Relaxed crystal structures

Co3MnSe4 (P-3m1), relaxed in r2SCAN+rVV10:
{"group": "P-3m1", "cell": {"a": 3.901, "c": 10.856}, "sites": [["Co", "1a", 0, 0, 0], ["Co", "2d", "1/3", "2/3", 0.1633], ["Mn", "1b", 0, 0, 0.5], ["Se", "2d", "1/3", "2/3", 0.3785], ["Se", "2d", "1/3", "2/3", 0.8746]]}

Co3MnSe4 (I-42m), relaxed in r2SCAN+rVV10:
{"group": "I-42m", "cell": {"a": 5.562, "c": 11.202}, "sites": [["Mn", "2a", 0, 0, 0], ["Co", "2b", 0, 0, 0.5], ["Co", "4d", 0, 0.5, 0.25], ["Se", "8i", 0.2585, 0.2585, 0.1287]]}

Co3MnSe4 (P-3m1), relaxed in r2SCAN+rVV10:
{"group": "P-3m1", "cell": {"a": 3.752, "c": 10.693}, "sites": [["Mn", "1a", 0, 0, 0], ["Co", "1b", 0, 0, 0.5], ["Co", "2c", 0, 0, 0.259], ["Se", "2d", "1/3", "2/3", 0.1425], ["Se", "2d", "1/3", "2/3", 0.617]]}

Co3MnSe4 (P-42m), relaxed in r2SCAN+rVV10:
{"group": "P-42m", "cell": {"a": 5.371, "c": 5.554}, "sites": [["Mn", "1a", 0, 0, 0], ["Co", "1d", 0.5, 0.5, 0], ["Co", "2e", 0.5, 0, 0], ["Se", "4n", 0.2501, 0.2501, 0.2647]]}

Co3MnSe4 (Pmn21), relaxed in r2SCAN+rVV10:
{"group": "Pmn2_1", "cell": {"a": 7.833, "b": 6.839, "c": 6.518}, "sites": [["Mn", "2a", 0, 0.8349, 0], ["Co", "2a", 0, 0.1725, 0.4971], ["Co", "4b", 0.2511, 0.3334, -0.0033], ["Se", "2a", 0, 0.8391, 0.385], ["Se", "2a", 0, 0.1788, 0.8659], ["Se", "4b", 0.2431, 0.3401, 0.3651]]}

Co3MnSe4 (Cm), relaxed in r2SCAN+rVV10:
{"group": "Cm", "cell": {"a": 13.29, "b": 7.759, "c": 7.862, "beta": 125.92}, "sites": [["Co", "2a", 0, 0, 0], ["Co", "2a", 0.2447, 0, 0.7389], ["Co", "4b", 0.0127, 0.2519, 0.7345], ["Co", "4b", 0.2725, 0.2678, 0.9941], ["Mn", "2a", 0.2731, 0, 0.2716], ["Mn", "2a", 0.6473, 0, 0.3782], ["Se", "2a", 0.3877, 0, 0.6496], ["Se", "2a", 0.3931, 0, 0.1178], ["Se", "2a", 0.8879, 0, 0.6249], ["Se", "2a", 0.9074, 0, 0.1745], ["Se", "4b", 0.1367, 0.2567, 0.1151], ["Se", "4b", 0.1413, 0.2648, 0.6206]]}

Co3MnSe4 (P2/m), relaxed in r2SCAN+rVV10:
{"group": "P2/m", "cell": {"a": 5.42, "b": 3.686, "c": 6.548, "beta": 90.89}, "sites": [["Co", "1a", 0, 0, 0], ["Co", "1d", 0.5, 0, 0], ["Co", "1f", 0, 0.5, 0.5], ["Mn", "1h", 0.5, 0.5, 0.5], ["Se", "2m", 0.2353, 0, 0.6737], ["Se", "2n", 0.2365, 0.5, 0.1606]]}

Co3MnSe4 (P-4m2), relaxed in r2SCAN+rVV10:
{"group": "P-4m2", "cell": {"a": 3.921, "c": 11.272}, "sites": [["Mn", "1a", 0, 0, 0], ["Co", "1d", 0, 0, 0.5], ["Co", "2f", 0.5, 0.5, 0.2586], ["Se", "2g", 0, 0.5, 0.1368], ["Se", "2g", 0, 0.5, 0.6209]]}

Co3MnSe4 (Cm), relaxed in r2SCAN+rVV10:
{"group": "Cm", "cell": {"a": 6.732, "b": 3.973, "c": 13.223, "beta": 99.38}, "sites": [["Co", "2a", 0, 0, 0], ["Co", "2a", 0.2469, 0, 0.7572], ["Co", "2a", 0.4949, 0, 0.5142], ["Mn", "2a", 0.7494, 0, 0.2615], ["Se", "2a", 0.0571, 0, 0.1845], ["Se", "2a", 0.313, 0, 0.9412], ["Se", "2a", 0.5589, 0, 0.6976], ["Se", "2a", 0.8098, 0, 0.4534]]}

Co3MnSe4 (P-4m2), relaxed in r2SCAN+rVV10:
{"group": "P-4m2", "cell": {"a": 3.915, "c": 112.743}, "sites": [["Mn", "2g", 0, 0.5, 0.0137], ["Mn", "2g", 0, 0.5, 0.9588], ["Mn", "2g", 0, 0.5, 0.0687], ["Mn", "2g", 0, 0.5, 0.9038], ["Mn", "2g", 0, 0.5, 0.1238], ["Co", "2g", 0, 0.5, 0.8502], ["Co", "2g", 0, 0.5, 0.174], ["Co", "2g", 0, 0.5, 0.8018], ["Co", "2g", 0, 0.5, 0.2223], ["Co", "2g", 0, 0.5, 0.7535], ["Co", "2g", 0, 0.5, 0.2706], ["Co", "2g", 0, 0.5, 0.7052], ["Co", "2g", 0, 0.5, 0.3189], ["Co", "2g", 0, 0.5, 0.6569], ["Co", "2g", 0, 0.5, 0.3672], ["Co", "2g", 0, 0.5, 0.6086], ["Co", "2g", 0, 0.5, 0.4155], ["Co", "2g", 0, 0.5, 0.5604], ["Co", "2g", 0, 0.5, 0.4638], ["Co", "2g", 0, 0.5, 0.5121], ["Se", "1a", 0, 0, 0], ["Se", "2f", 0.5, 0.5, 0.0275], ["Se", "2e", 0, 0, 0.055], ["Se", "2f", 0.5, 0.5, 0.0825], ["Se", "2e", 0, 0, 0.11], ["Se", "2f", 0.5, 0.5, 0.1375], ["Se", "2e", 0, 0, 0.1619], ["Se", "2f", 0.5, 0.5, 0.1861], ["Se", "2e", 0, 0, 0.2102], ["Se", "2f", 0.5, 0.5, 0.2344], ["Se", "2e", 0, 0, 0.2585], ["Se", "2f", 0.5, 0.5, 0.2827], ["Se", "2e", 0, 0, 0.3068], ["Se", "2f", 0.5, 0.5, 0.331], ["Se", "2e", 0, 0, 0.3551], ["Se", "2f", 0.5, 0.5, 0.3793], ["Se", "2e", 0, 0, 0.4034], ["Se", "2f", 0.5, 0.5, 0.4276], ["Se", "2e", 0, 0, 0.4517], ["Se", "2f", 0.5, 0.5, 0.4759], ["Se", "1d", 0, 0, 0.5]]}

Co3MnSe4 (I4/mmm), relaxed in r2SCAN+rVV10:
{"group": "I4/mmm", "cell": {"a": 5.213, "c": 10.402}, "sites": [["Mn", "2a", 0, 0, 0], ["Co", "2b", 0, 0, 0.5], ["Co", "4d", 0, 0.5, 0.25], ["Se", "4c", 0, 0.5, 0], ["Se", "4e", 0, 0, 0.2571]]}

Co3MnSe4 (P4/nmm), relaxed in r2SCAN+rVV10:
{"group": "P4/nmm", "origin": 2, "cell": {"a": 3.735, "c": 65.101}, "sites": [["Co", "2a", 0.75, 0.25, 0], ["Co", "4f", 0.75, 0.25, 0.0833], ["Co", "4f", 0.75, 0.25, 0.1667], ["Co", "4f", 0.75, 0.25, 0.2503], ["Co", "4f", 0.75, 0.25, 0.4167], ["Mn", "2c", 0.25, 0.25, 0.3139], ["Mn", "2c", 0.25, 0.25, 0.4806], ["Mn", "2c", 0.25, 0.25, 0.6471], ["Se", "2c", 0.25, 0.25, 0.0221], ["Se", "2c", 0.25, 0.25, 0.1055], ["Se", "2c", 0.25, 0.25, 0.1888], ["Se", "2c", 0.25, 0.25, 0.2726], ["Se", "2c", 0.25, 0.25, 0.3543], ["Se", "2c", 0.25, 0.25, 0.4389], ["Se", "2c", 0.25, 0.25, 0.5211], ["Se", "2c", 0.25, 0.25, 0.6055], ["Se", "2c", 0.25, 0.25, 0.6876], ["Se", "2c", 0.25, 0.25, 0.7717], ["Se", "2c", 0.25, 0.25, 0.8555], ["Se", "2c", 0.25, 0.25, 0.9388]]}
